Relaxed structures: monolayer antimonene on VSe2

The learned potential PET-MAD placed the sheet on the contact. DFT then relaxed the sheet and the contact's outer planes.

The sheet on a slab of the contact (Sb28Se84V42), relaxed in r2SCAN+rVV10:
154
Lattice="-12.2119 -7.0505 0 4.0706 -14.1011 0 0 0 28.5186" pbc="T T F"
Se -8.464 -19.249 7.056
Se -5.169 -18.913 7.056
Se -7.301 -16.227 7.056
Se -4.006 -15.892 7.056
Se -0.711 -15.556 7.056
Se -9.434 -13.541 7.056
Se -6.138 -13.206 7.056
Se -2.843 -12.87 7.056
Se 0.452 -12.534 7.056
Se -8.271 -10.52 7.056
Se -4.975 -10.184 7.056
Se -1.68 -9.848 7.056
Se 1.615 -9.513 7.056
Se -10.403 -7.834 7.056
Se -7.107 -7.498 7.056
Se -3.812 -7.162 7.056
Se -0.517 -6.827 7.056
Se -5.944 -4.476 7.056
Se -2.649 -4.141 7.056
Se 0.646 -3.805 7.056
Se -1.486 -1.119 7.056
V -6.655 -20.032 8.622
V -8.787 -17.346 8.622
V -5.492 -17.011 8.622
V -2.197 -16.675 8.622
V -7.624 -14.325 8.622
V -4.329 -13.989 8.622
V -1.034 -13.653 8.622
V 2.261 -13.318 8.622
V -9.757 -11.639 8.622
V -6.461 -11.303 8.622
V -3.166 -10.967 8.622
V 0.129 -10.632 8.622
V -8.594 -8.617 8.622
V -5.298 -8.282 8.622
V -2.003 -7.946 8.622
V 1.292 -7.61 8.622
V -7.43 -5.596 8.622
V -4.135 -5.26 8.622
V -0.84 -4.924 8.622
V -2.972 -2.238 8.622
V 0.323 -1.903 8.622
Se -6.978 -18.13 10.172
Se -3.683 -17.794 10.172
Se -9.11 -15.444 10.172
Se -5.815 -15.108 10.172
Se -2.52 -14.773 10.172
Se 0.775 -14.437 10.172
Se -7.947 -12.422 10.172
Se -4.652 -12.087 10.172
Se -1.357 -11.751 10.172
Se 1.938 -11.415 10.172
Se -10.08 -9.736 10.172
Se -6.784 -9.401 10.172
Se -3.489 -9.065 10.172
Se -0.194 -8.729 10.172
Se -8.917 -6.715 10.172
Se -5.621 -6.379 10.172
Se -2.326 -6.043 10.172
Se 0.969 -5.708 10.172
Se -4.458 -3.357 10.172
Se -1.163 -3.022 10.172
Se 0 0 10.172
Se -8.527 -19.265 13.239
Se -2.963 -12.946 13.25
Se 0.334 -12.601 13.202
Se -1.829 -9.879 13.244
Se 1.501 -9.5 13.225
Se -5.21 -18.919 13.306
Se -7.369 -16.211 13.269
Se -4.08 -15.935 13.291
Se -0.814 -15.65 13.268
Se -9.533 -13.528 13.312
Se -6.231 -13.226 13.311
Se -5.091 -10.221 13.314
Se -10.455 -7.859 13.329
Se -3.938 -7.188 13.324
Se -0.653 -6.827 13.299
Se -6.024 -4.522 13.328
Se -2.764 -4.196 13.324
Se 0.552 -3.834 13.344
Se -1.573 -1.191 13.275
Se -8.352 -10.534 13.359
Se -7.178 -7.516 13.351
V 2.132 -13.354 14.733
V -0.029 -10.698 14.718
V -6.717 -19.997 14.825
V -8.916 -17.321 14.75
V -1.177 -13.778 14.786
V -3.293 -11.104 14.815
V -2.176 -8.008 14.843
V 1.117 -7.604 14.816
V -5.588 -16.987 14.863
V -2.322 -16.745 14.896
V -7.747 -14.315 14.86
V -4.44 -14.075 14.865
V -9.865 -11.644 14.9
V -6.544 -11.369 14.901
V -8.64 -8.621 14.913
V -5.397 -8.359 14.909
V -7.501 -5.596 14.925
V -4.289 -5.315 14.925
V -1.019 -4.941 14.891
V -3.132 -2.303 14.855
V 0.221 -1.91 14.855
Se 0.644 -14.455 16.334
Se 3.904 -14.087 16.329
Se -1.473 -11.833 16.313
Se 1.769 -11.45 16.251
Se -0.351 -8.824 16.323
Se -7.171 -18.132 16.351
Se -9.298 -15.495 16.351
Se -5.975 -15.148 16.44
Se -2.638 -14.82 16.424
Se -4.762 -12.172 16.438
Se -10.229 -9.752 16.442
Se -3.609 -9.177 16.41
Se -9.081 -6.721 16.437
Se -2.474 -6.121 16.443
Se 0.803 -5.764 16.42
Se -1.31 -3.038 16.418
Se -3.842 -17.815 16.47
Se -8.096 -12.477 16.463
Se -6.911 -9.466 16.479
Se -5.763 -6.441 16.489
Se -4.593 -3.392 16.466
Sb -6.184 -18.587 19.78
Sb -0.149 -15.057 19.801
Sb -8.224 -15.032 19.806
Sb -4.195 -15.035 19.796
Sb -10.274 -11.534 19.796
Sb -6.232 -11.513 19.802
Sb -2.182 -11.496 19.823
Sb 1.931 -11.523 19.824
Sb -8.245 -8.019 19.774
Sb -4.196 -7.966 19.788
Sb -0.102 -7.962 19.817
Sb -6.219 -4.465 19.766
Sb -2.158 -4.464 19.785
Sb -0.109 -0.987 19.786
Sb -8.213 -17.4 21.409
Sb -4.167 -17.392 21.41
Sb -6.205 -13.853 21.444
Sb -2.167 -13.861 21.431
Sb 1.921 -13.905 21.404
Sb -8.26 -10.343 21.434
Sb -4.219 -10.305 21.43
Sb -0.119 -10.328 21.422
Sb -10.282 -6.842 21.393
Sb -6.239 -6.803 21.405
Sb -2.163 -6.803 21.423
Sb 1.951 -6.819 21.44
Sb -4.197 -3.309 21.418
Sb -0.109 -3.327 21.42
